Relaxed structures: amorphous SiO2/HfO2 with an oxide layer of 75% B and 25% Th

Each slab has the added oxide between SiO2 below and HfO2 above. Learned potentials melted, quenched and relaxed it. DFT then relaxed only its middle, for up to 12 steps.

A slab (B6Hf24O109Si24Th2), relaxed in r2SCAN:
165
Lattice="10.5 0 0 0 10.5 0 0 0 29" pbc="T T F"
O 4.016 4.548 5.396
O 1.372 5.433 5.515
O 9.2 5.596 5.467
O 5.059 8.904 5.476
O 6.581 5.103 5.601
O 3.246 7.139 5.575
O 7.426 7.683 5.641
O 7.062 10.428 5.713
O 5.934 2.507 5.759
O 8.515 2.015 5.862
O 2.529 9.743 5.854
O 0.161 3.307 6.035
Si 2.9 5.617 5.983
Si 7.759 6.128 6.05
Si 5.436 4.038 6.067
Si 3.629 8.592 6.147
Si 6.535 8.962 6.142
O 0.315 0.647 6.165
Si 0.003 4.905 6.188
Si 7.073 1.446 6.293
Si 9.963 1.967 6.565
Si 1.467 10.311 6.938
O 2.956 5.472 7.608
O 5.168 4.098 7.682
O 7.894 6.068 7.661
O 0.84 8.974 7.657
O 10.377 5.223 7.787
O 3.792 8.636 7.783
O 6.391 8.9 7.781
O 7.075 1.338 7.911
O 2.117 0.875 8.012
O 5.305 6.587 8.142
O 9.82 1.981 8.185
Si 4.356 5.309 8.406
O 4.625 1.343 8.491
Si 5.158 8.145 8.524
Si 9.157 5.873 8.64
Si 10.379 8.738 8.961
Si 6.096 1.712 9.149
O 9.546 7.373 9.059
O 9.412 10.029 9.056
Si 3.205 1.023 9.191
Si 9.661 1.06 9.536
O 8.816 4.753 9.701
O 6.57 3.177 9.765
O 3.927 5.076 9.935
O 5.331 8.305 10.105
O 3.254 10.164 10.102
O 2.775 2.181 10.267
O 0.771 8.704 10.294
O 6.128 0.737 10.457
O 0.493 1.074 10.462
Si 7.557 4.232 10.528
O 8.512 1.478 10.593
O 1.838 6.602 10.71
O 6.66 5.539 10.926
B 1.566 7.903 11.017
Si 3.162 5.758 11.188
Si 1.636 1.743 11.359
Si 7.291 0.971 11.579
Si 5.203 8.002 11.692
Si 3.148 9.835 11.679
O 8.318 3.825 11.907
O 4.153 6.8 11.883
O 2.205 8.562 12.053
B 6.536 5.962 12.225
O 1.04 2.85 12.33
O 2.829 4.663 12.282
O 4.588 9.398 12.298
O 7.712 10.13 12.339
O 2.389 0.618 12.367
O 6.477 7.333 12.448
O 6.769 2.076 12.676
Si 7.385 3.514 13.19
O 6.479 5.001 13.218
Si 1.854 3.888 13.306
B 7.719 9.597 13.634
O 10.056 6.871 13.84
O 0.789 4.849 13.981
O 8.85 8.912 13.965
O 2.754 2.98 14.268
B 9.902 8.154 14.326
O 6.685 9.787 14.467
B 0.263 5.952 14.607
O 7.846 3.584 14.694
B 3.981 2.598 14.786
O 5.02 3.393 14.95
O 4.056 1.228 15.092
Th 2.058 10.35 15.115
O 0.378 8.677 15.161
O 4.853 6.135 15.461
Hf 6.368 4.781 15.575
O 3.958 9.093 15.556
Hf 5.53 0.023 15.913
O 0.996 1.444 15.9
O 0.424 6.16 15.924
O 7.569 6.327 16.178
O 6.938 1.181 16.553
Hf 4.426 7.47 16.709
Hf 0.696 7.674 17.169
O 1.804 9.459 17.203
O 2.127 3.824 17.272
O 6.094 8.838 17.277
O 6.532 3.839 17.381
O 2.664 7.005 17.504
Hf 0.797 2.405 17.618
O 9.496 3.566 17.561
O 9.312 8.501 17.616
Hf 7.571 7.436 17.737
O 4.482 0.277 17.934
Hf 7.918 2.211 17.885
O 9.673 1.038 18.068
O 5.411 6.424 18.238
O 0.336 6.248 18.644
O 1.91 1.331 18.85
Th 2.515 5.095 18.879
Hf 2.546 10.059 19.001
Hf 6.113 4.774 19.123
Hf 9.533 4.814 19.14
O 7.884 6.015 19.085
Hf 9.322 9.933 19.14
Hf 5.872 9.976 19.115
O 7.454 0.754 19.219
O 7.763 3.494 19.626
O 0.704 3.688 19.612
O 4.353 3.893 19.574
O 7.612 8.747 19.576
O 0.698 9.101 19.561
O 4.2 8.904 19.677
O 2.472 4.817 21.26
O 5.974 4.818 21.259
O 9.472 4.817 21.259
O 2.471 10.069 21.272
O 5.974 10.068 21.27
O 9.47 10.069 21.274
O 2.472 2.288 21.459
O 5.97 2.289 21.46
O 9.47 2.29 21.461
O 2.472 7.543 21.464
O 5.971 7.542 21.463
O 9.472 7.542 21.465
Hf 0.722 3.403 21.741
Hf 4.221 3.402 21.743
Hf 7.72 3.404 21.742
Hf 0.722 8.656 21.756
Hf 4.222 8.655 21.754
Hf 7.721 8.656 21.755
Hf 2.471 6.064 22.846
Hf 5.971 6.065 22.846
Hf 9.471 6.063 22.846
Hf 2.471 0.82 22.854
Hf 5.971 0.817 22.853
Hf 9.47 0.821 22.855
O 0.721 4.769 23.216
O 4.222 4.768 23.216
O 7.724 4.77 23.216
O 0.722 10.023 23.231
O 4.225 10.021 23.228
O 7.719 10.022 23.23
O 0.721 1.965 23.271
O 4.22 1.963 23.274
O 7.719 1.965 23.272
O 0.721 7.209 23.275
O 4.22 7.209 23.276
O 7.719 7.209 23.275

A slab (B6Hf24O109Si24Th2), relaxed in r2SCAN:
165
Lattice="10.5 0 0 0 10.5 0 0 0 29" pbc="T T F"
O 6.726 3.791 5.183
O 4.233 2.712 5.253
O 1.91 1.123 5.643
O 9.252 4.657 5.679
O 4.84 5.424 5.847
Si 5.255 3.833 5.868
O 0.233 6.815 5.996
O 0.331 9.541 6.018
Si 3.357 1.663 6.169
Si 7.985 3.82 6.211
O 4.16 0.255 6.397
O 8.288 2.269 6.53
O 8.543 8.26 6.472
Si 10.364 5.351 6.635
Si 10.164 8.204 6.631
Si 1.011 0.326 6.744
O 1.026 4.237 6.778
O 6.202 9.382 6.871
O 4.175 7.852 7.003
Si 4.406 6.244 7.213
Si 4.647 9.438 7.25
O 10.489 1.35 7.45
O 2.946 2.609 7.45
O 5.408 3.419 7.465
Si 7.622 9.087 7.525
O 7.623 4.59 7.601
O 3.037 5.492 7.604
Si 8.918 1.454 7.768
Si 2.288 4.052 7.779
O 8.337 10.475 7.862
O 1.908 10.267 7.968
O 9.9 5.67 8.167
O 10.433 8.205 8.246
O 5.475 5.844 8.421
Si 6.268 4.406 8.454
O 4.267 9.809 8.791
O 7.386 8.302 8.91
O 8.599 2.178 9.165
Si 10.288 6.881 9.173
O 1.741 3.969 9.3
Si 2.76 9.913 9.311
O 6.598 3.771 9.905
O 2.563 8.427 9.876
O 1.032 6.525 10.1
O 9.13 7.106 10.286
Si 7.705 2.683 10.396
Si 7.93 8.171 10.427
O 2.644 0.48 10.517
O 3.299 5.688 10.6
Si 2.339 4.374 10.741
Si 2.412 7.077 10.717
O 8.45 9.648 10.88
O 7.012 1.41 11.119
O 3.157 3.037 11.195
O 8.851 3.264 11.403
Si 2.338 1.669 11.548
O 0.732 1.908 11.493
O 6.844 7.708 11.53
Si 7.801 0.214 11.921
O 1.242 4.603 11.932
Si 9.841 2.272 12.21
O 2.524 7.435 12.268
O 9.087 0.927 12.64
O 6.806 9.942 12.908
Si 6.478 8.325 13.025
O 2.808 1.484 13.095
O 4.863 8.2 13.201
Si 0.605 4.769 13.417
Si 3.55 7.342 13.539
O 10.276 3.171 13.572
O 9.968 5.82 13.645
O 3.924 5.812 13.997
O 5.687 3.296 14.232
O 7.292 7.67 14.21
B 2.289 1.151 14.338
O 8.023 2.947 14.293
O 1.782 4.633 14.515
O 1.555 0.107 14.627
B 9.248 3.366 14.639
Hf 3.868 3.846 14.556
B 6.921 3.784 14.608
O 2.596 7.906 14.717
O 7.133 4.958 15.186
O 2.632 2.126 15.295
O 9.595 8.977 15.356
Th 8.729 6.568 15.562
O 9.711 4.003 15.693
Hf 1.077 8.945 15.708
Hf 2.403 6.076 16.042
O 0.619 6.973 15.986
O 3.919 4.314 16.407
B 8.975 9.411 16.523
O 9.043 0.276 16.705
B 2.614 1.757 16.714
O 3.889 7.107 16.723
O 3.63 0.968 17.054
O 8.461 8.522 17.378
O 1.641 2.237 17.547
O 1.326 9.397 17.56
O 1.592 5.322 17.742
O 8.53 2.264 17.805
O 8.952 5.716 17.768
B 8.756 0.916 17.853
Th 10.159 3.941 17.944
O 6.313 5.812 17.973
O 6.159 9.315 18.011
O 5.774 2.321 18.198
Hf 5.071 7.536 18.207
Hf 4.969 4.256 18.32
Hf 4.891 0.326 18.523
O 3.804 8.964 18.876
O 8.578 0.386 19.098
O 4.062 6.043 19.186
O 3.401 3.677 19.379
Hf 7.733 5.826 19.523
Hf 7.677 9.03 19.489
Hf 1.952 9.359 19.47
Hf 7.326 2.36 19.573
Hf 2.221 5.63 19.627
Hf 2.131 2.145 19.653
O 8.659 3.974 19.707
O 3.406 0.681 19.799
O 8.784 7.485 19.853
O 0.856 0.542 20.037
O 0.929 3.958 20.015
O 6.166 4.073 20.029
O 1.359 7.471 19.96
O 6.243 7.528 20.006
O 6.225 0.551 20.078
O 2.134 2.265 21.703
O 7.384 2.268 21.702
O 2.132 5.755 21.704
O 7.383 5.758 21.704
O 2.13 9.256 21.7
O 7.38 9.261 21.698
O 4.856 2.258 21.903
O 10.105 2.259 21.896
O 4.854 5.755 21.903
O 10.104 5.758 21.9
O 4.852 9.254 21.896
O 10.103 9.259 21.891
Hf 0.718 0.509 22.182
Hf 5.965 0.505 22.184
Hf 0.721 4.008 22.186
Hf 5.971 4.008 22.19
Hf 0.717 7.508 22.183
Hf 5.966 7.505 22.186
Hf 3.382 2.255 23.29
Hf 8.632 2.257 23.286
Hf 3.38 5.753 23.291
Hf 8.632 5.758 23.289
Hf 3.379 9.252 23.287
Hf 8.631 9.258 23.282
O 2.084 0.509 23.656
O 4.524 0.5 23.709
O 7.335 0.511 23.656
O 9.776 0.505 23.707
O 2.087 4.008 23.664
O 4.53 4.003 23.716
O 7.338 4.011 23.666
O 9.78 4.006 23.71
O 2.083 7.505 23.659
O 4.525 7.505 23.714
O 7.336 7.512 23.657
O 9.776 7.511 23.708

A slab (B6Hf24O109Si24Th2), relaxed in r2SCAN:
165
Lattice="10.5 0 0 0 10.5 0 0 0 29" pbc="T T F"
O 2.177 1.953 5.003
O 4.917 3.121 5.265
O 10.025 1.533 5.421
O 7.594 2.522 5.517
O 1.139 9.95 5.523
O 7.888 10.375 5.65
Si 1.027 1.058 5.781
Si 3.613 2.255 5.776
O 4.228 0.771 5.95
O 7.317 7.693 6.047
Si 8.544 1.323 6.066
Si 6.32 3.353 6.102
O 6.665 4.953 6.11
O 0.892 7.412 6.262
O 9.104 5.886 6.383
O 3.289 8.769 6.401
O 0.946 4.78 6.604
Si 1.653 8.799 6.57
Si 7.544 6.204 6.69
Si 7.343 9.203 6.65
Si 0.102 6.146 6.912
Si 4.272 9.977 6.92
O 5.803 9.532 7.042
O 3.107 3.1 7.076
O 1.308 1.248 7.387
O 6.145 2.661 7.581
Si 2.081 4.221 7.611
O 8.712 1.345 7.71
O 8.376 9.32 7.93
O 3.034 5.487 7.967
O 1.35 9.315 8.112
O 3.615 0.023 8.305
O 7.179 6.339 8.269
Si 2.012 0.276 8.498
O 10.498 6.438 8.491
Si 8.544 0.18 8.834
O 5.196 4.492 8.862
Si 5.786 3.035 9.098
O 1.575 3.643 9.07
Si 4.053 5.529 9.217
O 4.802 6.956 9.366
Si 6.416 6.93 9.625
O 9.841 10.407 9.697
O 7.296 0.4 9.817
O 4.763 2.046 9.895
O 7.144 3.256 9.931
O 1.698 0.839 9.974
O 9.054 4.941 10.032
Si 10.204 6.047 10.037
O 6.758 8.393 10.269
Si 1.939 4.175 10.581
O 3.375 4.932 10.563
Si 0.528 0.042 10.751
Si 7.697 4.523 10.761
O 0.918 5.377 10.832
O 6.749 5.841 10.775
O 9.908 7.32 11.008
Si 6.814 9.857 10.972
O 1.224 9.143 11.148
Si 4.764 1.483 11.438
O 5.406 10.475 11.489
O 1.81 3.145 11.815
Si 0.477 8.012 12.031
O 10.296 0.677 12.057
O 3.351 1.4 12.231
O 5.65 2.558 12.22
O 7.884 9.916 12.217
O 7.87 4.035 12.281
B 2.288 2.162 12.662
O 1.589 7.13 12.786
Si 9.296 10.221 12.96
Si 6.741 3.263 13.157
O 10.166 8.852 13.177
B 1.377 6.171 13.75
O 1.681 1.895 13.873
O 7.459 2.154 14.033
O 5.943 4.371 14.02
O 0.035 5.892 14.01
O 9.166 0.463 14.393
O 2.346 5.627 14.502
O 10.049 3.66 14.747
O 8.427 8.189 14.905
B 10.247 4.967 15.009
O 3.788 8.114 14.961
O 5.726 9.528 15.008
Hf 0.133 1.815 15.111
B 6.447 5.095 15.055
B 4.328 9.316 15.101
O 5.963 6.362 15.19
Hf 6.928 0.791 15.327
O 5.116 1.615 15.303
O 3.523 10.357 15.527
B 4.046 1.072 15.887
O 7.32 4.581 15.967
Hf 6.838 7.995 16.017
Th 3.601 6.305 16.23
Th 10.137 8.281 16.186
O 10.235 5.516 16.283
O 0.175 0.105 16.436
O 7.59 9.913 16.832
O 3.453 1.629 17.012
O 7.216 1.903 16.993
O 0.242 2.568 17.081
O 1.812 7.458 17.233
O 4.956 4.508 17.286
O 8.315 7.273 17.261
O 5.26 7.542 17.401
O 2.168 4.569 17.551
Hf 6.908 3.767 17.689
Hf 0.102 4.503 17.952
Hf 3.588 3.382 18.148
Hf 0.277 0.907 18.295
O 5.224 10.083 18.328
O 8.717 4.099 18.406
Hf 7.038 0.417 18.544
O 10.191 8.616 18.607
O 1.691 9.95 18.579
Hf 3.448 0.285 18.81
O 5.424 2.333 18.822
O 2.021 2.015 18.947
O 8.902 1.298 18.986
Hf 8.569 7.549 19.208
Hf 1.74 7.878 19.156
Hf 5.236 7.946 19.313
O 0.152 6.123 19.376
O 7.204 8.96 19.446
O 6.979 6.21 19.495
O 3.584 6.371 19.467
O 3.502 8.902 19.709
O 0.13 3.631 20.22
O 3.593 3.67 20.256
O 7.118 3.614 20.386
O 0.227 1.148 20.637
O 3.681 1.141 20.633
O 6.987 1.112 20.614
Hf 8.854 2.567 20.715
Hf 1.809 2.647 20.899
Hf 5.402 2.669 20.88
O 1.834 7.074 21.21
O 5.335 7.073 21.204
O 8.848 7.07 21.209
Hf 0.105 5.536 21.409
Hf 3.605 5.54 21.407
Hf 7.11 5.537 21.407
O 8.854 4.547 21.914
O 1.854 4.551 21.905
O 5.355 4.553 21.904
O 1.838 9.644 21.887
O 5.344 9.646 21.875
O 8.838 9.64 21.89
Hf 0.084 0.243 22.434
Hf 3.586 0.245 22.424
Hf 7.087 0.245 22.435
O 1.844 1.581 22.589
O 5.343 1.581 22.591
O 8.845 1.577 22.607
Hf 1.841 7.976 23.015
Hf 5.342 7.981 23.01
Hf 8.845 7.973 23.017
O 3.595 6.726 23.148
O 7.095 6.728 23.145
O 0.095 6.722 23.154
O 0.09 9.163 23.735
O 3.597 9.167 23.727
O 7.084 9.166 23.735

A slab (B6Hf24O109Si24Th2), relaxed in r2SCAN:
165
Lattice="10.5 0 0 0 10.5 0 0 0 29" pbc="T T F"
O 7.251 0.693 5.304
O 0.292 7.362 5.334
O 4.544 0.043 5.387
O 9.718 9.804 5.419
O 3.735 7.748 5.529
O 1.915 9.595 5.459
O 5.562 2.706 5.777
O 0.119 4.393 5.752
Si 5.759 1.071 5.941
Si 0.486 8.895 5.904
Si 3.477 9.357 5.909
Si 8.717 0.44 6.035
O 9.642 1.796 6.034
O 4.323 5.068 6.034
Si 0.344 5.976 6.231
Si 3.5 6.407 6.491
Si 5.507 4.121 6.649
Si 10.071 3.192 6.746
O 1.92 6.02 6.708
O 6.832 5.11 6.781
O 9.479 6.137 7.16
O 5.866 0.78 7.537
O 8.721 3.647 7.511
O 0.529 8.757 7.538
O 3.595 9.379 7.538
O 8.28 10.356 7.507
Si 8.234 5.179 7.648
O 4.152 6.838 7.918
O 6.113 8.684 7.923
O 0.654 3.058 7.962
O 5.189 3.599 8.157
Si 6.819 10.139 8.19
Si 4.563 8.34 8.342
O 0.574 0.648 8.534
Si 0.458 9.596 8.91
O 7.873 5.652 9.159
Si 0.671 2.118 9.254
Si 5.241 3.062 9.684
O 9.636 9.214 9.743
O 4.352 8.789 9.845
O 6.938 10.214 9.798
O 1.69 9.118 9.851
O 1.99 2.621 10.027
O 4.329 1.753 10.09
O 9.998 2.281 10.344
O 6.696 2.732 10.373
O 4.671 4.311 10.53
Si 8.159 5.763 10.758
Si 2.987 1.859 11.03
O 8.974 7.116 11.139
O 9.138 4.59 11.215
Si 9.481 8.641 11.249
O 4.294 6.692 11.279
Si 4.402 8.263 11.354
Si 1.818 9.47 11.427
Si 6.861 9.883 11.381
O 2.142 0.555 11.513
O 6.731 5.685 11.548
Si 5.13 5.394 11.622
Si 9.678 3.148 11.696
Si 6.898 2.21 11.926
O 5.846 8.728 11.884
O 8.32 9.499 11.953
O 6.369 0.708 12.115
O 3.093 8.787 12.127
O 0.391 8.936 12.06
O 8.435 2.335 12.359
O 3.376 2.61 12.401
O 0.367 3.353 12.757
O 5.986 2.984 12.993
O 4.493 4.942 13.059
Si 4.468 3.348 13.352
O 1.883 7.201 14.327
O 8.774 7.628 14.427
O 4.273 7.261 14.711
B 7.743 8.433 14.688
O 3.947 3.033 14.825
Th 0.809 3.943 14.875
B 3.039 6.692 14.903
O 6.407 8.171 14.873
O 7.972 9.837 14.879
B 5.596 7.051 15.107
O 9.287 3.181 15.201
Hf 0.158 7.595 15.246
B 9.208 10.264 15.293
O 10.349 9.597 15.376
B 3.291 2.084 15.601
B 8.444 2.216 15.559
O 7.126 2.095 15.688
O 2.817 5.616 15.748
O 10.196 5.68 15.733
O 6.116 5.953 15.695
O 1.976 2.304 15.921
O 9.228 1.003 15.96
O 3.953 1.003 16.103
Th 6.403 0.323 16.928
O 0.633 7.519 17.217
O 8.148 6.896 17.531
O 4.677 4.276 17.648
Hf 6.466 5.659 17.636
O 4.597 9.435 17.564
O 8.258 9.487 17.586
O 8.232 4.39 17.666
O 1.178 4.62 17.677
O 4.71 6.827 17.658
Hf 3.126 5.616 17.765
Hf 9.839 5.807 17.822
O 1.226 10.122 17.834
Hf 3.152 0.34 17.941
Hf 9.759 0.318 17.968
O 7.89 1.409 18.357
O 5.087 1.354 18.478
O 10.235 2.073 18.796
O 2.702 2.034 18.935
O 2.702 7.147 19.076
Hf 1.119 8.389 19.09
Hf 4.602 3.08 19.22
Hf 8.309 3.135 19.18
Hf 1.203 3.34 19.223
Hf 4.734 8.215 19.171
Hf 8.074 8.201 19.175
O 6.447 6.92 19.355
O 9.956 7.15 19.395
O 6.448 4.03 19.595
O 6.412 9.469 19.632
O 2.984 4.465 19.652
O 9.926 4.458 19.665
O 3.019 9.636 19.66
O 9.87 9.702 19.657
O 1.186 3.197 21.316
O 4.685 3.195 21.314
O 8.183 3.197 21.317
O 1.187 8.448 21.313
O 4.684 8.444 21.315
O 8.183 8.447 21.312
O 1.186 0.474 21.509
O 4.685 0.471 21.509
O 8.184 0.473 21.508
O 1.184 5.722 21.507
O 4.685 5.72 21.509
O 8.184 5.722 21.508
Hf 2.933 4.606 21.797
Hf 6.434 4.606 21.8
Hf 9.934 4.608 21.8
Hf 2.934 9.857 21.8
Hf 6.434 9.857 21.799
Hf 9.935 9.86 21.796
Hf 1.186 1.942 22.9
Hf 4.685 1.941 22.898
Hf 8.185 1.942 22.899
Hf 1.186 7.192 22.896
Hf 4.685 7.19 22.898
Hf 8.185 7.193 22.896
O 2.935 0.792 23.326
O 6.435 0.792 23.325
O 9.935 0.794 23.324
O 2.935 3.233 23.271
O 6.432 3.233 23.272
O 9.934 3.236 23.273
O 2.934 6.042 23.322
O 6.435 6.042 23.325
O 9.935 6.045 23.324
O 2.934 8.483 23.272
O 6.435 8.483 23.271
O 9.934 8.485 23.265

A slab (B6Hf24O109Si24Th2), relaxed in r2SCAN:
165
Lattice="10.5 0 0 0 10.5 0 0 0 29" pbc="T T F"
O 6.674 5.241 5.363
O 9.338 4.465 5.504
O 5.724 2.921 5.607
O 8.583 6.984 5.593
O 5.652 0.36 5.737
O 3.814 4.537 5.818
O 0.122 8.522 5.835
O 7.84 9.416 5.831
O 0.932 2.723 5.88
Si 8.158 5.497 5.993
O 5.369 8.294 5.983
O 1.144 0.239 6.078
Si 5.435 4.437 6.062
O 3.397 1.702 6.17
O 3.029 6.829 6.199
Si 9.041 8.372 6.249
Si 5.002 1.686 6.353
Si 6.322 9.556 6.397
Si 0.051 3.935 6.458
Si 1.845 1.586 6.58
O 1.177 5.092 6.68
O 2.973 9.179 6.724
Si 1.333 9.261 6.682
Si 2.759 5.348 6.781
Si 4.019 7.942 6.815
O 5.596 4.886 7.624
O 8.157 5.403 7.62
O 5.412 1.902 7.899
O 9.838 3.473 7.852
O 8.956 8.503 7.871
O 6.14 9.698 8.015
O 1.737 1.59 8.2
O 0.969 8.95 8.238
O 4.577 7.365 8.252
O 3.217 5.222 8.364
Si 8.679 4.283 8.671
Si 4.744 5.787 8.677
O 9.903 0.354 8.933
Si 9.995 9.21 8.883
O 7.448 3.324 9.129
Si 6.147 2.333 9.288
Si 0.787 1.201 9.466
Si 5.625 9.845 9.499
O 4.019 9.845 9.597
O 6.311 0.779 10.002
O 9.009 5.027 10.077
O 5.463 5.961 10.074
O 5.172 3.082 10.337
O 1.761 0.336 10.429
O 0.551 2.499 10.41
O 9.963 8.566 10.352
O 6.212 8.718 10.543
Si 2.918 9.789 10.799
O 2.072 8.435 11.011
Si 5.93 7.146 11.106
Si 8.181 5.202 11.493
O 7.398 6.64 11.537
O 8.534 1.422 11.592
Si 0.533 8.427 11.59
O 7.139 4.023 11.756
Si 0.975 2.907 11.939
Si 5.633 3.447 11.898
O 1.125 4.516 12.027
O 3.842 10.019 12.133
O 4.799 7.279 12.213
O 0.406 6.996 12.263
Th 6.883 0.19 12.473
O 4.71 4.576 12.545
B 9.195 1.64 12.74
O 5.731 2.039 12.7
O 2.241 2.261 12.7
O 9.191 5.161 12.724
O 0.235 9.606 12.651
O 10.262 2.452 12.941
Si 0.242 5.55 12.929
O 8.123 8.802 13.352
Hf 4.197 6.07 13.73
Si 3.974 9.555 13.704
O 8.709 0.894 13.831
O 2.974 8.226 14.021
O 5.559 9.341 14.003
Hf 9.742 9.683 14.388
O 0.682 5.514 14.464
O 3.475 0.314 14.563
O 3.344 4.338 14.713
O 5.717 6.517 14.718
Hf 7.179 7.91 14.849
Th 2.44 2.134 14.886
O 0.649 8.176 14.946
B 1.991 8.436 15.075
O 0.548 0.571 15.303
O 8.549 6.613 15.295
O 8.249 9.33 15.897
B 3.193 4.739 16.022
O 3.204 6.111 16.137
Hf 10.276 6.37 16.118
O 2.452 8.887 16.22
B 0.733 0.562 16.667
O 3.025 3.814 16.972
O 1.984 0.911 17.124
O 10.394 4.689 17.143
B 3.017 6.903 17.3
O 4.699 0.443 17.51
O 9.88 7.863 17.512
O 10.255 0.432 17.579
O 4.087 7.697 17.68
Hf 3.279 9.679 17.871
O 5.555 4.082 17.985
O 1.856 6.816 17.952
Hf 8.499 9.65 18
B 6.694 4.753 18.293
O 7.588 0.834 18.421
O 6.686 6.132 18.422
O 7.91 4.131 18.476
O 6.763 8.903 18.623
Hf 9.757 4.168 18.921
Hf 3.8 3.852 18.965
Hf 5.806 0.549 19.142
O 1.699 9.579 19.138
O 1.983 2.71 19.223
Hf 5.482 7.426 19.218
Hf 0.451 7.782 19.211
Hf 0.906 1.096 19.322
O 4.451 9.391 19.648
O 4.61 2.181 19.699
O 9.811 2.25 19.669
O 4.183 5.784 19.675
O 9.931 6.005 19.689
O 9.604 9.27 19.683
O 0.464 0.588 21.327
O 5.713 0.58 21.322
O 0.458 4.097 21.324
O 5.707 4.083 21.317
O 0.466 7.602 21.334
O 5.714 7.578 21.325
O 3.183 0.586 21.519
O 8.433 0.587 21.523
O 3.177 4.086 21.51
O 8.43 4.092 21.517
O 3.184 7.589 21.522
O 8.436 7.591 21.529
Hf 4.294 2.337 21.799
Hf 9.543 2.341 21.804
Hf 4.298 5.835 21.8
Hf 9.548 5.841 21.813
Hf 4.299 9.337 21.806
Hf 9.552 9.341 21.818
Hf 1.71 0.59 22.912
Hf 6.959 0.584 22.91
Hf 1.71 4.09 22.907
Hf 6.955 4.085 22.905
Hf 1.715 7.591 22.917
Hf 6.961 7.584 22.913
O 0.409 2.349 23.278
O 2.853 2.34 23.329
O 5.658 2.336 23.276
O 8.1 2.338 23.329
O 0.417 5.845 23.287
O 2.859 5.836 23.328
O 5.662 5.829 23.279
O 8.105 5.834 23.338
O 0.415 9.349 23.298
O 2.859 9.341 23.334
O 5.664 9.333 23.283
O 8.105 9.338 23.34

A slab (B6Hf24O109Si24Th2), relaxed in r2SCAN:
165
Lattice="10.5 0 0 0 10.5 0 0 0 29" pbc="T T F"
O 9.456 5.36 5.295
O 6.75 5.894 5.316
O 4.896 7.964 5.29
O 4.37 0.25 5.591
O 0.571 7.324 5.591
O 1.628 4.806 5.677
O 4.18 5.397 5.749
O 2.514 9.02 5.692
Si 5.356 6.507 5.91
O 3.513 2.834 6.036
Si 0.357 5.767 6.03
Si 4.083 9.208 6.015
O 0.042 10.028 6.045
O 6.089 2.103 6.058
Si 8.049 5.33 6.122
Si 3.06 4.377 6.35
Si 1.043 8.726 6.252
Si 4.574 1.642 6.409
O 7.927 3.803 6.63
O 8.487 1.21 6.827
Si 7.349 2.369 7.038
Si 9.803 0.37 7.249
O 8.207 6.273 7.442
O 5.62 6.753 7.492
O 4.476 9.098 7.596
O 0.142 5.611 7.651
O 1.114 8.47 7.844
O 4.504 1.344 8.014
O 0.369 1.413 7.954
O 2.906 4.525 7.973
Si 4.758 7.742 8.43
O 9.441 9.755 8.378
O 6.78 2.412 8.574
Si 9.351 6.058 8.556
O 3.315 7.041 8.596
Si 5.209 2.573 9.013
O 5.023 4.237 8.976
Si 0.017 8.71 9.002
Si 3.716 5.337 9.063
O 9.612 7.435 9.254
Si 0.74 1.838 9.431
O 9.075 4.904 9.627
O 5.371 8.202 9.874
O 2.13 1.546 10.042
O 10.115 2.606 10.151
O 4.657 2.101 10.458
O 0.555 9.132 10.455
O 3.282 5.225 10.575
O 3.7 10.092 10.696
Si 9.818 4.12 10.839
Si 3.454 1.152 11.003
O 0.825 4.649 11.076
Si 4.928 9.122 11.181
O 1.741 7.083 11.55
Si 2.072 5.519 11.623
O 9.678 7.118 11.723
O 6.061 10.137 11.746
Si 0.5 8.107 11.784
O 8.916 3.88 12.079
O 7.497 6.236 12.28
B 8.514 7.058 12.446
O 4.441 8.165 12.378
O 3.159 1.474 12.533
O 6.96 2.045 12.597
Si 6.526 0.586 13.037
O 2.651 5.007 13.017
O 0.564 8.918 13.126
Th 7.087 4.196 13.323
O 8.507 8.003 13.515
O 0.862 1.625 13.609
O 5.016 6.017 13.737
O 7.723 10.172 13.714
O 4.82 3.617 13.904
Si 4.874 7.654 13.866
B 7.461 8.843 13.85
Si 2.416 1.427 14.003
O 0.261 3.83 14.003
Si 3.844 4.895 14.098
O 5.397 0.685 14.206
B 10.491 2.51 14.157
O 6.284 8.333 14.23
O 0.096 6.16 14.375
B 10.045 4.934 14.454
O 2.675 0.088 14.841
Hf 10.29 8.071 14.844
O 9.428 2.013 14.908
O 8.73 4.751 14.85
O 2.915 2.57 15.086
O 3.859 7.873 15.054
Hf 5.072 2.139 15.445
O 6.8 3.111 15.564
O 3.212 5.106 15.574
O 10.369 10.377 15.683
B 9.505 0.924 15.841
O 1.399 8.208 15.917
O 8.94 7.897 16.251
Hf 1.733 10.146 16.531
O 0.044 3.702 16.609
Hf 8.581 3.476 16.653
Hf 3.035 6.997 16.663
O 8.748 1.194 16.93
Hf 1.999 3.688 16.9
O 4.932 1.475 17.285
O 1.765 1.585 17.307
O 1.697 5.664 17.496
O 8.089 5.238 17.684
O 4.619 6.564 17.702
O 2.572 8.665 17.993
O 3.683 3.807 18.275
Th 8.574 7.508 18.309
O 7.83 9.465 18.549
O 0.779 10.012 18.484
O 8.217 2.878 18.596
B 1.305 8.724 18.589
O 0.516 7.671 18.909
Hf 8.092 0.814 19.04
O 1.117 3.536 18.99
Hf 4.7 2.144 19.114
Hf 1.145 1.523 19.255
Hf 4.638 5.437 19.294
Hf 1.051 5.517 19.416
O 5.881 3.78 19.5
Hf 7.762 4.551 19.591
O 6.523 6.245 19.832
O 6.327 1.181 19.87
O 2.989 1.36 19.911
O 9.584 5.823 19.856
O 9.802 1.207 19.965
O 2.86 6.167 19.971
O 1.087 5.021 21.585
O 4.594 5.022 21.587
O 8.088 5.018 21.589
O 1.087 10.271 21.585
O 4.597 10.271 21.587
O 8.088 10.269 21.59
O 1.086 2.294 21.778
O 4.589 2.296 21.78
O 8.086 2.294 21.786
O 1.089 7.545 21.777
O 4.591 7.546 21.781
O 8.089 7.544 21.783
Hf 2.839 1.182 22.069
Hf 6.338 1.178 22.074
Hf 9.836 1.179 22.072
Hf 2.839 6.432 22.069
Hf 6.34 6.429 22.073
Hf 9.838 6.43 22.071
Hf 1.088 3.765 23.167
Hf 4.589 3.765 23.169
Hf 8.088 3.765 23.172
Hf 1.09 9.015 23.168
Hf 4.592 9.015 23.17
Hf 8.091 9.014 23.172
O 2.837 5.058 23.539
O 6.338 5.056 23.546
O 9.837 5.057 23.543
O 2.84 10.308 23.538
O 6.339 10.305 23.548
O 9.839 10.307 23.544
O 2.837 2.618 23.593
O 6.335 2.615 23.6
O 9.839 2.617 23.597
O 2.839 7.868 23.595
O 6.34 7.864 23.599
O 9.842 7.867 23.595
